Crystal record: BeAg2PbS4 (I-4)

This crystal was modelled from BeAg2GeS4 (I-4; itself a constructed crystal) by replacing Ge by Pb.

Structure relaxed by r2SCAN in our DFT code. Also run on that structure: the hybrid HSE06 (our DFT code).

Computing times, on virtual CPUs of a shared AMD EPYC server
Method | k-points | One run
r2SCAN (our DFT code) | 6×6×6 | 73 s on 1 CPU
rSCAN (VASP) | 6×6×6 | not given
TASK (VASP) | 6×6×6 | not given
HSE06 (our DFT code) | 3×3×3 | 42 s on 1 CPU
DD-r2SCANH (VASP) | 4×4×4 | not given
One run is the wall time to compute the 8-atom cell from scratch, at fixed geometry with those k-points, plus any analysis of its bands, orbitals and charges, which differs between methods. One run of DD-r2SCANH (VASP) leaves out the run for its permittivity. Semilocal runs correct the energies, forces and stresses of HSE06 (our DFT code) for a coarse k-mesh, and a single run's time leaves them out.

Spin-orbit coupling is left out of the properties listed below, though the crystal holds Pb. The formation energy's elemental references include the S8 molecule. For the thermal conductivity, force constants were fitted to randomly displaced supercells, with k-meshes of their own, for the phonons' Boltzmann equation with three-phonon, four-phonon and isotope scattering. The crystal is perfect, ordered and at its 0 K volume, and conduction and scattering by electrons are left out. With r2SCAN or PBEsol, half of about 90 measured crystals came within a fifth and nine in ten within a factor of 2, not counting the softest and most anharmonic, for which no value is given. Heat that tunnels between modes is added, by Wigner's formula. A learned potential lacks long-range dipole forces, and is typically 10 to 25% from DFT. The HSE06 k-mesh is coarse, which can put its gap about 0.05 eV off.

data_BeAg2PbS4
_symmetry_space_group_name_H-M 'I-4'
_symmetry_Int_Tables_number 82
_cell_length_a 5.753
_cell_length_b 5.753
_cell_length_c 10.6
_cell_angle_alpha 90
_cell_angle_beta 90
_cell_angle_gamma 90
loop_
_atom_site_label
_atom_site_fract_x
_atom_site_fract_y
_atom_site_fract_z
Be1 0 0 0.5
S1 0.2188 0.217 0.3914
Pb1 0 0.5 0.25
Ag1 0 0 0
Ag2 0.5 0 0.25

Band gap (eV): r2SCAN gives 0.41, HSE06 gives 1.06
Formation energy (eV/atom): r2SCAN gives −0.441
Volume per atom (Å³): r2SCAN gives 21.93
Mean lattice thermal conductivity at 300 K (W/(m K)): r2SCAN gives 1.01

In r2SCAN the gap is nearly direct; the valence edge is mainly S p and Ag d. The machine-learned potential PET-OMAD-S disagrees on the mean lattice thermal conductivity at 300 K, giving 1.36 W/(m K). Local-orbital LDA in the program GPAW disagrees on the band gap, giving 0.07 eV.

At 0 K, r2SCAN finds no imaginary vibration at the zone centre.